Relaxed surfaces of La8Pd9Se12 (I-42d)

Miller indices refer to the conventional cell with roughly a = 9.4 Å, c = 28.4 Å. A slab's termination, or an adsorbate's site, needn't be the most stable one. Unless it was free, the lattice is the bulk crystal's, which may come from another functional.

A (001) slab (16 La, 18 Pd and 24 Se atoms), relaxed in r2SCAN with the first 23 atoms held:
58
Lattice="9.6205 0 0 0 9.6205 0 0 0 29.7105" pbc="T T F"
Se 3.147 0.782 12.136
Se 6.474 8.838 12.136
La 0 0 12.733
Pd 4.81 4.81 12.686
Se 8.844 3.155 13.127
Se 0.776 6.466 13.127
Pd 7.196 1.113 13.805
Pd 2.424 8.508 13.805
La 2.447 3.51 13.915
La 7.174 6.111 13.915
Se 5.589 3.154 14.632
Se 4.032 6.467 14.632
Pd 0 4.81 15.078
Se 1.657 0.779 15.525
Se 7.964 8.842 15.525
La 8.32 2.364 16.242
La 1.3 7.257 16.242
Pd 3.698 2.386 16.352
Pd 5.923 7.235 16.352
Se 1.656 4.034 17.03
Se 7.965 5.587 17.03
La 4.81 4.81 17.424
Pd 0 0 17.47
Se 5.706 1.57 8.404
Se 3.915 8.051 8.404
La 2.724 1.256 8.836
La 6.896 8.365 8.836
Se 9.473 2.329 8.861
Se 0.147 7.291 8.861
Pd 7.231 3.546 9.308
Pd 2.39 6.075 9.308
Pd 0 0 9.718
Pd 4.81 0 10.318
La 0 4.81 10.544
Se 3.092 4.042 10.686
Se 6.529 5.578 10.686
Pd 1.121 2.13 11.25
Pd 8.499 7.491 11.25
La 5.997 2.439 11.45
La 3.624 7.181 11.45
Se 5.558 1.71 18.009
Se 4.062 7.91 18.009
La 2.336 1.152 18.709
La 7.285 8.468 18.709
Pd 7.053 3.674 18.775
Pd 2.568 5.947 18.775
Se 8.824 1.727 19.467
Se 0.796 7.894 19.467
La 0 4.81 19.658
Pd 4.81 0 19.798
Pd 1.253 2.45 20.827
Se 3.034 4.298 20.771
Se 6.586 5.323 20.771
Pd 8.367 7.17 20.827
La 5.603 2.348 21.176
La 4.018 7.273 21.176
Se 3.125 0.605 21.716
Se 6.495 9.016 21.716

A (110) slab (32 La, 36 Pd and 48 Se atoms), relaxed in r2SCAN with the first 48 atoms held:
116
Lattice="13.6055 0 0 -6.8027 14.5169 0 0 0 29.288" pbc="T T F"
Pd 2.474 1.273 12.043
La 11.065 3.629 12.083
La -2.65 13.354 12.133
La 4.212 8.422 12.191
Se 5.083 1.951 12.322
Se -1.722 6.812 12.322
Se 5.073 11.574 12.32
Pd 6.803 0 12.943
Pd 0 4.866 12.943
La 6.803 4.913 12.943
La 0 9.604 12.943
Pd 6.803 9.65 12.943
Se 8.522 1.951 13.565
Se 1.722 6.812 13.564
Se -5.073 11.574 13.566
La 9.394 8.422 13.695
Pd 11.132 1.273 13.844
La 2.541 3.629 13.804
Pd -2.516 10.888 13.828
La 2.65 13.354 13.754
Pd 4.302 5.985 13.871
Se 2.78 0.446 14.623
Se 9.582 5.307 14.625
Se 2.779 10.201 14.615
Se -0.623 2.943 14.673
Se 6.182 7.705 14.665
Se -0.622 12.566 14.663
Pd 0.928 8.532 15.444
Pd -5.902 13.244 15.417
Pd 7.688 3.629 15.46
La -0.752 6.095 15.534
La 5.942 10.888 15.484
La 5.992 1.163 15.593
Se 5.131 4.316 15.722
Se -1.682 9.21 15.723
Se 5.123 14.071 15.724
La 10.204 2.345 16.345
Pd 3.401 2.392 16.345
Pd -3.401 7.258 16.345
Pd 3.401 12.125 16.345
La -3.401 12.172 16.345
Se 1.672 4.316 16.967
Se 8.485 9.21 16.966
Se 1.679 14.071 16.966
La 0.811 1.163 17.097
La 7.555 6.095 17.155
Pd 5.875 8.532 17.245
La 0.861 10.888 17.205
Se 2.821 13.294 6.928
Se 4.655 8.114 7.372
Se 11.512 3.22 7.482
Se 5.376 3.345 7.856
Pd 0.638 13.636 7.85
Se 6.343 12.096 8.028
La 11.857 0.363 8.143
La 3.743 10.827 8.29
Se -1.64 14.205 8.703
La 6.222 5.908 8.795
La -0.383 11.431 9.104
Pd -0.573 3.403 9.329
Pd 6.042 8.762 9.322
La 3.321 2.057 9.436
Pd 3.484 7.357 9.521
Pd 10.244 2.541 9.59
Pd -3.156 12.38 9.655
Se 1.552 9.106 9.819
Pd 4.968 12.697 10.11
La 7.706 1.023 10.198
Se 8.433 4.323 10.209
Se -5.108 14.1 10.188
Pd 5.999 3.281 10.377
La 0.991 5.997 10.447
La 7.676 11.212 10.523
Pd -0.79 8.53 10.565
Se 10.656 0.434 11.046
Se -2.745 10.241 10.993
Se 4.094 5.413 11.089
Se 0.857 3.123 11.235
Se 7.441 7.878 11.177
Pd 2.838 10.909 11.184
Se 0.704 12.491 11.514
Pd 9.288 5.994 12.04
Pd -0.916 13.252 17.248
Se 10.909 5.232 17.774
Se 4.039 0.619 18.111
Pd -0.563 3.651 18.104
Se 4.258 10.381 18.053
Se 0.452 7.692 18.241
Se 7.495 12.671 18.199
Se 7.459 2.983 18.295
Pd 9.415 1.271 18.723
La 4.274 3.953 18.765
La 4.392 13.256 18.841
Pd -4.205 10.539 18.911
Se 5.096 6.841 19.1
La -2.498 8.282 19.09
Se -1.771 11.582 19.079
Pd 1.566 5.439 19.178
Se 11.756 1.847 19.469
Pd 7.048 5.122 19.633
Pd 0.04 9.8 19.698
Pd 0.082 0.098 19.767
La 6.723 9.315 19.852
Pd 2.641 1.504 19.966
Pd 2.828 10.661 19.959
La 9.821 4.172 20.184
La -3.982 13.166 20.493
Se 8.565 6.947 20.585
La 0.341 3.569 20.998
La 1.653 7.621 21.145
Se 2.941 4.838 21.26
Pd -2.763 6.377 21.438
Se -4.828 10.603 21.432
Se 1.308 10.478 21.806
Se 1.254 0.856 21.916
Se -0.58 6.035 22.36

A (001) slab (32 La, 36 Pd and 48 Se atoms), relaxed in r2SCAN with the first 46 atoms held:
116
Lattice="9.6205 0 0 0 19.2411 0 0 0 30.1569" pbc="T T F"
Se 8.842 3.154 12.681
Se 0.779 6.467 12.681
Se 8.842 12.774 12.681
Se 0.779 16.087 12.681
Pd 4.81 4.81 13.127
Pd 4.81 14.431 13.127
Se 3.154 0.779 13.574
Se 6.467 8.842 13.574
Se 3.154 10.399 13.574
Se 6.467 18.463 13.574
La 6.111 2.364 14.291
La 3.51 7.257 14.291
La 6.111 11.984 14.291
La 3.51 16.877 14.291
Pd 1.113 2.386 14.4
Pd 8.508 7.235 14.4
Pd 1.113 12.007 14.4
Pd 8.508 16.855 14.4
Se 3.155 4.034 15.078
Se 6.466 5.587 15.078
Se 3.155 13.655 15.078
Se 6.466 15.207 15.078
Pd 4.81 0 15.519
La 0 4.81 15.473
Pd 4.81 9.621 15.519
La 0 14.431 15.473
Se 8.838 1.663 16.07
Se 0.782 7.957 16.07
Se 8.838 11.284 16.07
Se 0.782 17.578 16.07
La 2.405 1.188 16.757
Pd 7.215 3.657 16.757
Pd 2.405 5.964 16.757
La 7.215 8.433 16.757
La 2.405 10.808 16.757
Pd 7.215 13.277 16.757
Pd 2.405 15.584 16.757
La 7.215 18.053 16.757
Se 5.593 1.663 17.443
Se 4.028 7.957 17.443
Se 5.593 11.284 17.443
Se 4.028 17.578 17.443
Pd 0 0 17.994
La 4.81 4.81 18.04
Pd 0 9.621 17.994
La 4.81 14.431 18.04
Se 6.056 1.823 7.757
Se 6.056 11.443 7.757
Pd 0.034 9.493 8.394
Pd 0.034 19.113 8.394
La 4.89 4.278 8.705
La 4.89 13.898 8.705
Pd 3.859 1.29 8.774
Se 7.826 5.303 8.836
Pd 3.859 10.911 8.774
Se 7.826 14.923 8.836
Se 1.844 4.332 8.896
Se 1.844 13.952 8.896
La 8.458 2.291 9.49
La 8.458 11.912 9.49
Pd 5.996 6.946 9.663
La 1.047 7.193 9.679
Pd 5.996 16.566 9.663
La 1.047 16.814 9.679
Se 1.803 0.758 9.972
Se 1.803 10.379 9.972
Se 7.897 8.721 10.104
Se 7.897 18.342 10.104
Pd 9.6 4.692 10.737
Pd 9.6 14.312 10.737
La 5.052 0.077 10.88
La 5.052 9.698 10.88
Se 3.984 6.621 11.098
Se 3.984 16.242 11.098
Se 5.486 3.152 11.325
Se 5.486 12.772 11.325
La 2.403 3.301 11.818
Pd 2.446 8.599 11.823
La 2.403 12.922 11.818
Pd 2.446 18.22 11.823
Pd 7.962 0.886 11.941
Pd 7.962 10.507 11.941
La 7.264 6.046 11.969
La 7.264 15.666 11.969
Se 1.802 4.042 18.308
Se 7.82 5.576 18.307
Se 1.802 13.663 18.308
Se 7.82 15.196 18.307
La 8.254 2.284 19.307
La 1.368 7.334 19.302
La 8.254 11.905 19.307
La 1.368 16.954 19.302
Pd 3.955 1.645 19.412
Pd 5.664 7.969 19.414
Pd 3.955 11.266 19.412
Pd 5.664 17.589 19.414
Pd 0 4.81 19.914
Pd 0 14.431 19.914
Se 1.606 0.936 20.009
Se 8.013 8.681 20.006
Se 1.606 10.556 20.009
Se 8.013 18.302 20.006
Pd 6.396 0.888 20.625
Pd 3.224 8.73 20.624
Pd 6.396 10.509 20.625
Pd 3.224 18.351 20.624
Se 5.63 3.28 20.902
Se 3.989 6.337 20.901
Se 5.63 12.901 20.902
Se 3.989 15.958 20.901
La 2.569 3.637 21.216
La 7.05 5.982 21.217
La 2.569 13.257 21.216
La 7.05 15.602 21.217
Se 9.619 4.806 22.324
Se 9.619 14.427 22.324

A (101) slab (32 La, 36 Pd and 48 Se atoms), relaxed in r2SCAN with the first 62 atoms held:
116
Lattice="9.6205 0 0 -4.8103 15.2931 0 0 0 33.8078" pbc="T T F"
La 0 0.713 12.371
Se 4.032 6.322 12.485
La -2.447 12.267 12.502
Se 7.965 3.769 12.566
Se 0.776 11.407 12.592
Pd -1.153 9.579 12.775
La 3.622 9.579 12.775
Se 3.155 0.095 12.984
La 7.174 6.89 13.048
Se 0.776 7.75 12.959
Se 4.032 12.835 13.066
La 4.81 3.151 13.179
Pd 7.215 1.569 13.87
Pd 0 5.377 13.917
Se 1.656 3.281 14.04
La 1.3 14.115 14.322
Pd -3.698 14.226 14.335
Se 6.474 9.72 14.532
Pd 4.81 7.648 14.669
Pd 2.424 11.409 14.743
Se 8.838 0.29 15.547
La 2.447 6.072 15.517
La 0 10.041 15.462
Se 5.589 5.28 15.63
Se -1.657 12.936 15.601
Pd 3.698 3.406 15.818
La 8.32 3.503 15.873
Se 5.593 1.594 15.979
Se 3.147 9.228 16.017
Se -0.776 6.708 16.102
La 2.405 0.793 16.214
Pd -2.424 10.709 16.856
Pd 0 14.538 16.952
Se 1.657 12.446 17.079
Pd 1.153 8.066 17.341
La 5.998 8.066 17.341
Se 1.657 3.685 17.604
Pd 0 1.593 17.731
Pd 7.196 5.422 17.827
La 7.215 0.045 18.469
Se -0.776 9.423 18.581
Se 3.147 6.903 18.666
Se -4.028 14.537 18.704
La -1.3 12.628 18.809
Pd 3.698 12.725 18.865
Se 4.028 0.548 19.136
Se 7.964 3.195 19.082
Se 5.589 10.851 19.053
La 0 6.09 19.221
La 2.447 10.059 19.166
Pd 2.424 4.723 19.939
Pd 4.81 8.483 20.014
Se 6.474 6.411 20.151
Pd 5.923 1.905 20.347
La 1.3 2.016 20.361
Se 1.656 12.85 20.643
Pd 0 10.754 20.766
Pd -2.405 14.562 20.813
La 4.81 12.98 21.504
Se 4.032 3.296 21.617
La -2.447 9.241 21.634
Se 7.965 0.743 21.698
Se 6.468 0.166 7.97
Pd 4.911 2.139 8.212
La -3.319 10.951 8.596
Se 7.308 5.792 8.685
Pd 1.269 11.094 8.691
Se 1.593 6.759 8.768
Pd -0.099 4.655 8.992
Pd 8.768 0.273 9.085
Se 3.457 10.059 9.248
Se -0.768 12.356 9.314
Pd 7.059 8.02 9.522
La 3.567 0.281 9.622
Se 0.727 2.294 9.613
La 7.253 2.903 9.695
Se -3.904 13.84 9.841
La 2.44 13.332 10.024
La 0.237 8.882 10.08
Se 4.161 3.564 10.17
Pd 3.32 7.787 10.499
Pd 5.825 5.822 10.757
Pd 4.712 11.633 10.868
La 1.572 5.042 11.129
Se 6.462 9.587 11.206
Pd 2.447 2.127 11.596
Pd -0.1 13.712 11.634
Se 6.404 0.529 11.667
Se 0.663 8.431 21.739
Pd -1.158 6.443 21.924
Se 0.796 4.718 22.042
La 3.801 6.459 21.977
Se -1.662 12.34 22.128
La 4.835 0.099 22.195
Se 4.026 9.781 22.256
La 6.998 3.894 22.376
Pd -0.2 2.409 22.994
Pd 2.448 13.807 22.987
Se 1.723 0.407 23.347
Pd 5.96 11.207 23.442
La 1.429 11.105 23.572
Se 6.541 6.784 23.697
Pd 2.219 8.17 23.672
La 2.586 3.369 24.325
La -0.049 6.524 24.594
Pd -2.149 8.881 24.58
Pd 3.852 0.639 24.72
Pd 5.023 4.952 24.653
Se 4.227 12.82 24.729
La 8.049 0.647 24.911
Se 5.644 2.502 24.88
La -2.157 13.091 24.991
Se 0.776 13.997 25.052
Se 2.896 6.297 25.199
Se -0.299 3.474 25.366
Se -0.756 10.567 25.524

A (112) slab (32 La, 36 Pd and 48 Se atoms), relaxed in r2SCAN with the first 42 atoms held:
116
Lattice="13.6055 0 0 0 16.0318 0 0 0 27.8561" pbc="T T F"
La 11.015 5.058 11.94
Se 4.024 7.06 11.862
La 12.795 13.074 11.94
Se 6.18 15.076 11.862
Pd 11.105 2.14 12.427
Pd 12.705 10.155 12.427
Se 8.525 3.018 12.5
Se 1.679 11.034 12.5
Se 2.78 1.206 12.823
Se 7.425 9.221 12.823
Pd 9.319 7.348 12.866
Pd 0.885 15.364 12.866
La 6.803 5.81 13.123
Pd 0 5.852 13.143
La 3.401 13.826 13.123
Pd 10.204 13.868 13.143
La 2.591 4.42 13.302
La 7.613 12.436 13.302
Se 11.876 7.858 13.395
Se 11.933 15.874 13.395
Se 12.985 3.359 13.876
Se 10.825 11.375 13.876
La 6.051 1.533 13.98
La 4.153 9.549 13.98
Pd 4.287 6.597 14.469
Se 1.729 7.33 14.523
Pd 5.918 14.613 14.469
Se 8.475 15.346 14.523
Pd 7.73 3.778 14.932
Se 9.581 5.641 14.89
Pd 2.474 11.793 14.932
Se 0.623 13.657 14.89
Pd 3.401 2.243 15.208
Pd 6.803 10.259 15.208
La 0.752 0.845 15.448
La 9.452 8.861 15.448
Se 5.121 4.273 15.472
Se 5.083 12.289 15.472
Se 6.181 7.762 15.937
Se 4.023 15.778 15.937
La 12.745 5.894 15.968
La 11.065 13.91 15.968
Se 1.691 2.112 8.142
Se 8.513 10.128 8.142
La 13.388 4.448 8.245
La 10.421 12.464 8.245
Se 12.541 7.255 8.278
Se 11.269 15.27 8.278
Se 6.775 1.235 8.518
Se 3.429 9.251 8.518
Pd 9.09 0.366 8.638
Pd 13.207 0.788 8.606
Pd 1.114 8.382 8.638
Pd 10.602 8.804 8.606
Se 10.951 3.313 9.309
Pd 10.58 5.9 9.329
Se 12.859 11.329 9.309
Pd 13.23 13.916 9.329
La 7.974 3.715 9.565
La 2.23 11.731 9.565
La 4.072 0.88 9.874
La 6.132 8.896 9.874
Pd 2.652 3.39 10.106
Pd 7.552 11.406 10.106
Se 8.376 6.74 10.353
Se 1.828 14.756 10.353
Pd 5.983 5.834 10.473
Pd 4.221 13.85 10.473
Se 0.667 4.839 10.896
Se 9.537 12.855 10.896
La 0.103 1.616 11.07
La 10.101 9.632 11.07
Pd 6.768 1.529 11.183
Se 4.951 3.586 11.24
La 0.931 7.968 11.229
Pd 3.436 9.545 11.183
Se 5.253 11.602 11.24
La 9.273 15.983 11.229
Pd 11.853 3.108 16.204
Pd 11.956 11.123 16.204
Pd 9.724 0.714 16.255
Pd 0.481 8.729 16.255
Se 1.766 3.841 16.367
Se 8.438 11.857 16.367
Se 7.391 1.925 16.727
Se 2.813 9.941 16.727
La 3.268 6.572 17.339
Pd 10.034 6.654 17.295
La 6.937 14.588 17.339
Pd 0.17 14.67 17.295
Se 11.927 0.614 17.438
Se 11.883 8.629 17.438
La 7.606 5.115 17.564
La 2.598 13.131 17.564
La 4.298 2.331 18.057
La 5.906 10.347 18.057
Se 10.643 4.105 18.293
Se 13.166 12.121 18.293
Se 1.712 0.58 18.536
Pd 5.776 7.362 18.454
Se 8.492 8.596 18.536
Pd 4.428 15.378 18.454
La 13.585 3.105 18.607
La 10.224 11.121 18.607
La 9.259 1.273 18.936
La 0.945 9.289 18.936
Se 0.588 6.03 18.975
Se 9.616 14.046 18.975
Pd 2.834 4.966 19.525
Pd 7.37 12.982 19.525
Pd 6.416 2.924 19.726
Se 5.302 5.1 19.714
Pd 3.788 10.939 19.726
Se 4.902 13.116 19.714
Se 6.561 0.439 19.845
Se 3.643 8.455 19.845

A (211) slab (48 La, 54 Pd and 72 Se atoms), relaxed in r2SCAN with the first 62 atoms held:
174
Lattice="16.0318 0 0 7.3719 19.6922 0 0 0 28.2633" pbc="T T F"
Se 14.915 0.289 11.931
Pd 8.791 6.168 12.076
La 5.839 6.673 12.12
Pd 8.119 1.745 12.17
La 19.672 11.596 12.33
Pd 17.59 16.611 12.312
La 5.2 2.171 12.422
Pd 5.852 9.624 12.405
Se 11.115 4.938 12.512
Se 3.099 4.951 12.477
Se 9.483 14.682 12.477
Se 6.86 12.074 12.643
Se 8.328 8.705 12.73
La 8.769 18.032 12.677
Se 11.989 18.6 12.748
Pd 12.422 0.763 12.768
Pd 21.185 14.065 13.096
Se 21.901 16.631 13.152
Se 7.626 4.136 13.347
La 16.712 2.649 13.462
Pd 17.504 9.969 13.52
Pd 16.807 5.604 13.607
La 12.467 15.463 13.637
Pd 2.911 0.717 13.694
La 14.623 10.55 13.663
Pd 14.665 13.499 13.832
La 13.855 6.017 13.901
Se 3.827 8.782 13.93
Se 11.843 8.796 13.89
Se 18.317 18.562 13.914
Se 15.696 15.952 14.073
La 10.224 2.132 14.189
Se 13.454 2.786 14.174
Pd 5.129 4.606 14.182
Se 17.158 12.596 14.161
La 18.955 15.386 14.526
Pd 13.853 17.921 14.471
Se 7.24 0.785 14.565
Se 16.344 7.96 14.753
La 9.578 6.562 14.902
Pd 10.362 13.859 14.924
Pd 9.488 9.435 14.971
La 7.443 14.347 15.008
Pd 11.61 4.543 15.148
La 21.226 19.41 15.144
La 6.607 9.97 15.24
Pd 7.372 17.342 15.246
Se 3.626 2.706 15.315
Se 20.675 12.685 15.313
Se 12.659 12.665 15.367
Se 1.037 0.103 15.487
La 2.952 6.114 15.601
Se 6.166 6.629 15.59
Pd 13.868 8.449 15.597
Se 9.868 16.443 15.578
Pd 15.348 2.147 15.942
Se 16.074 4.671 15.988
La 11.821 19.299 15.966
Se 9.142 11.85 16.187
Pd 19.05 17.729 16.332
Pd 18.377 13.307 16.426
La 16.097 18.234 16.376
Se 20.026 12.52 6.961
Se 12.208 0.815 7.619
Se 11.836 11.698 8.039
Se 16.441 12.944 7.954
Pd 11.292 3.076 8.128
Pd 6.106 13.11 8.054
Se 15.674 3.295 8.238
Se 17.477 7.278 8.165
La 18.255 10.329 8.285
La 19.103 14.944 8.307
Pd 19.277 18.14 8.502
La 14.677 6.021 8.631
Se 8.456 12.965 8.555
Se 21.456 16.732 8.638
La 9.516 0.256 8.668
Se 8.79 8.186 8.696
Se 11.666 5.416 8.805
Pd 14.594 14.364 8.802
Pd 10.393 10.053 9.185
Pd 3.624 6.746 9.352
La 14.245 11.262 9.424
Pd 4.435 11.538 9.357
Se 9.31 16.942 9.437
Pd 7.476 6.304 9.549
Se 17.126 17.136 9.531
La 2.124 4.193 9.635
Se 5.389 4.939 9.6
Pd 15.996 8.641 9.622
La 11.047 14.035 9.677
La 11.719 18.867 9.695
Se 6.916 1.229 9.756
Pd 4.629 2.47 9.758
La 7.299 10.469 9.848
Pd 14.458 18.41 9.879
La 13.297 2.435 10.121
Pd 17.916 12.851 10.1
Se 13.364 16.126 10.138
Pd 16.116 1.65 10.157
Se 4.398 9.173 10.24
La 9.193 3.955 10.262
Pd 7.285 18.243 10.304
La 6.949 14.966 10.468
Se 2.557 1.367 10.865
Pd 13.14 5.22 10.941
La 10.902 7.878 10.906
Se 13.895 8.267 10.922
Pd 8.818 12.674 11.03
Se 16.832 10.686 11.089
La 20.001 17.923 11.138
Se 10.502 1.304 11.16
La 15.877 14.517 11.257
Se 19.267 14.637 11.328
Se 15.644 4.979 11.386
Pd 10.988 16.602 11.418
Pd 12.512 10.35 11.626
La 17.827 7.691 11.729
Se 13.155 12.822 11.73
La 6.497 3.456 16.622
Se 12.501 6.492 16.622
Se 13.372 16.536 16.594
Pd 8.711 1.491 16.679
Pd 4.497 8.339 16.674
Se 21.409 16.613 16.718
Se 11.201 0.605 16.822
Se 9.718 3.924 16.803
La 15.503 13.856 16.849
La 11.745 9.996 16.889
Se 14.849 10.537 16.87
Pd 6.7 12.396 16.986
Pd 7.905 5.881 17.327
Se 17.932 15.687 17.534
Se 9.124 8.281 17.664
Pd 4.296 1.787 17.775
La 11.327 14.187 17.778
Pd 11.121 17.234 17.789
La 1.387 2.668 18.021
Pd 16.79 9.519 18.033
La 15.326 6.781 18.07
Se 6.706 0.598 18.156
Pd 6.286 14.954 18.225
La 8.213 17.385 18.222
Se 14.648 0.555 18.252
Se 4.107 4.394 18.259
Se 5.606 10.141 18.267
Se 18.588 7.892 18.37
Pd 13.545 12.057 18.506
La 20.239 12.798 18.553
La 5.514 6.823 18.849
Pd 12.192 1.606 18.877
Pd 17.976 5.541 18.881
Se 17.42 12.215 18.898
La 8.465 10.916 19.03
La 10.886 5.799 19.066
Pd 15.784 16.383 19.141
La 19.633 18.512 19.054
Se 10.667 19.522 19.096
Pd 0.802 0.081 19.345
Pd 11.07 8.899 19.284
Se 14.042 14.494 19.431
La 9.368 1.994 19.486
La 13.302 17.494 19.614
Se 7.804 4.822 19.686
Se 11.303 11.628 19.698
Se 15.891 4.422 19.762
La 15.142 10.468 19.901
Se 7.05 13.398 19.876
Pd 9.604 13.555 19.872
Se 16.796 18.582 19.88
Se 10.332 16.076 19.997
Se 13.314 7.97 20.122
Pd 13.331 5.394 20.173
Se 11.772 3.343 20.595

A (001) slab (48 La, 54 Pd and 72 Se atoms), relaxed in r2SCAN with the first 72 atoms held:
174
Lattice="13.6055 0 0 6.8027 20.4082 0 0 0 30.1569" pbc="T T F"
La 4.153 0.811 12.612
La 2.65 5.992 12.612
La 10.956 7.613 12.612
La 9.452 12.795 12.612
La 17.759 14.416 12.612
La 16.255 19.598 12.612
Pd 12.705 2.474 12.722
Pd 7.703 4.329 12.722
Pd 5.902 9.277 12.722
Pd 14.506 11.132 12.722
Pd 12.705 16.079 12.722
Pd 7.703 17.934 12.722
Se 7.425 1.72 13.4
Se 12.984 5.083 13.4
Se 14.227 8.522 13.4
Se 6.181 11.886 13.4
Se 7.425 15.325 13.4
Se 12.984 18.689 13.4
Pd 3.401 3.401 13.841
La 10.204 3.401 13.795
La 3.401 10.204 13.795
Pd 10.204 10.204 13.841
La 10.204 17.007 13.795
Pd 17.007 17.007 13.841
Se 11.876 0.623 14.392
Se 8.532 6.18 14.392
Se 5.073 7.426 14.392
Se 15.335 12.983 14.392
Se 11.876 14.228 14.392
Se 8.532 19.785 14.392
Pd 9.319 0.885 15.078
La 0.861 2.541 15.078
La 5.942 4.262 15.078
Pd 11.089 5.918 15.078
Pd 16.122 7.688 15.078
La 7.664 9.343 15.078
La 12.745 11.065 15.078
Pd 4.287 12.72 15.078
Pd 9.319 14.491 15.078
La 14.466 16.146 15.078
La 19.547 17.868 15.078
Pd 11.089 19.523 15.078
Se 4.024 1.672 15.765
Se 2.779 5.131 15.765
Se 10.827 8.475 15.765
Se 9.581 11.933 15.765
Se 17.63 15.278 15.765
Se 16.384 18.736 15.765
Pd 0 0 16.316
Pd 6.803 6.803 16.316
Pd 13.605 13.605 16.316
La 6.803 0 16.362
La 13.605 6.803 16.362
La 6.803 13.605 16.362
Se 8.485 2.78 16.757
Se 11.924 4.023 16.757
Se 15.287 9.582 16.757
Se 5.121 10.826 16.757
Se 8.485 16.385 16.757
Se 11.924 17.629 16.757
Pd 5.875 2.501 17.435
Pd 14.533 4.302 17.435
Pd 12.678 9.304 17.435
Pd 7.73 11.105 17.435
Pd 5.875 16.106 17.435
Pd 14.533 17.907 17.435
La 11.015 0.752 17.544
La 9.394 6.051 17.544
La 4.212 7.555 17.544
La 16.196 12.854 17.544
La 11.015 14.357 17.544
La 9.394 19.656 17.544
Se 1.89 2.941 7.862
Se 6.971 4.448 7.88
Se 8.693 9.744 7.862
Se 13.774 11.251 7.88
Se 15.496 16.547 7.862
Se 6.971 18.054 7.88
Pd 5.549 2.405 8.35
Pd 12.352 9.208 8.35
Pd 5.549 16.011 8.35
La 1.584 0.001 9.042
La 4.257 4.894 9.004
La 8.386 6.804 9.042
La 11.06 11.697 9.004
La 15.189 13.607 9.042
La 17.863 18.5 9.004
Se 4.883 0.344 9.488
Se 12.339 0.916 9.54
Se 11.686 7.147 9.488
Se 5.537 7.719 9.54
Se 4.883 13.949 9.488
Se 12.339 14.522 9.54
Se 15.429 6.453 9.774
Se 8.626 13.256 9.774
Se 15.429 20.058 9.774
La 13.574 3.889 9.906
La 6.771 10.692 9.906
La 13.574 17.495 9.906
Pd 3.091 2.121 10.016
Pd 9.893 8.924 10.016
Pd 16.696 15.727 10.016
La 7.603 2.505 10.228
La 14.406 9.308 10.228
La 7.603 16.11 10.228
Pd 10.877 2.612 10.611
Pd 4.074 9.415 10.611
Pd 10.877 16.218 10.611
Se 9.619 4.718 10.998
Se 16.422 11.521 10.998
Se 9.619 18.323 10.998
Pd 13.382 6.546 11.369
Pd 6.579 13.348 11.369
Pd 13.382 20.151 11.369
Pd 5.341 6.769 11.85
Pd 12.144 13.572 11.85
Pd 18.946 20.375 11.85
Se 5.141 4.107 11.864
Se 11.944 10.909 11.864
Se 18.746 17.712 11.864
Se 1.714 2.733 12.011
Se 8.517 9.535 12.011
Se 15.319 16.338 12.011
Se 0.669 1.688 18.147
Se 7.472 8.491 18.147
Se 14.274 15.293 18.147
Pd 3.434 4.863 18.308
Se 6.096 5.063 18.293
Pd 10.237 11.666 18.308
Se 12.899 11.866 18.293
Pd 17.04 18.469 18.308
Se 19.702 18.669 18.293
Pd 10.452 3.621 18.782
Pd 3.649 10.424 18.782
Pd 10.452 17.226 18.782
Se 5.481 0.584 19.157
Se 12.283 7.387 19.157
Se 5.481 14.19 19.157
Pd 14.39 6.131 19.545
Pd 7.587 12.934 19.545
Pd 14.39 19.737 19.545
La 7.697 2.598 19.93
La 14.499 9.4 19.93
La 7.697 16.203 19.93
Pd 1.277 0.307 20.142
Pd 8.08 7.11 20.142
Pd 14.883 13.913 20.142
La 13.111 3.435 20.249
La 6.308 10.238 20.249
La 13.111 17.041 20.249
Se 10.553 1.579 20.383
Se 3.75 8.382 20.383
Se 10.553 15.184 20.383
Se 2.481 4.673 20.617
Se 9.284 11.475 20.617
Se 16.087 18.278 20.617
Se 9.859 5.319 20.667
Se 16.662 12.121 20.667
Se 9.859 18.924 20.667
La 3.395 1.822 21.109
La 10.198 8.625 21.109
La 17 15.427 21.109
La 5.307 5.948 21.154
La 12.11 12.75 21.154
La 18.913 19.553 21.154
Pd 7.797 4.652 21.806
Pd 14.6 11.455 21.806
Pd 7.797 18.257 21.806
Se 14.061 1.513 22.292
Se 5.752 3.233 22.276
Se 7.259 8.316 22.292
Se 12.555 10.036 22.276
Se 14.061 15.119 22.292
Se 5.752 16.839 22.276
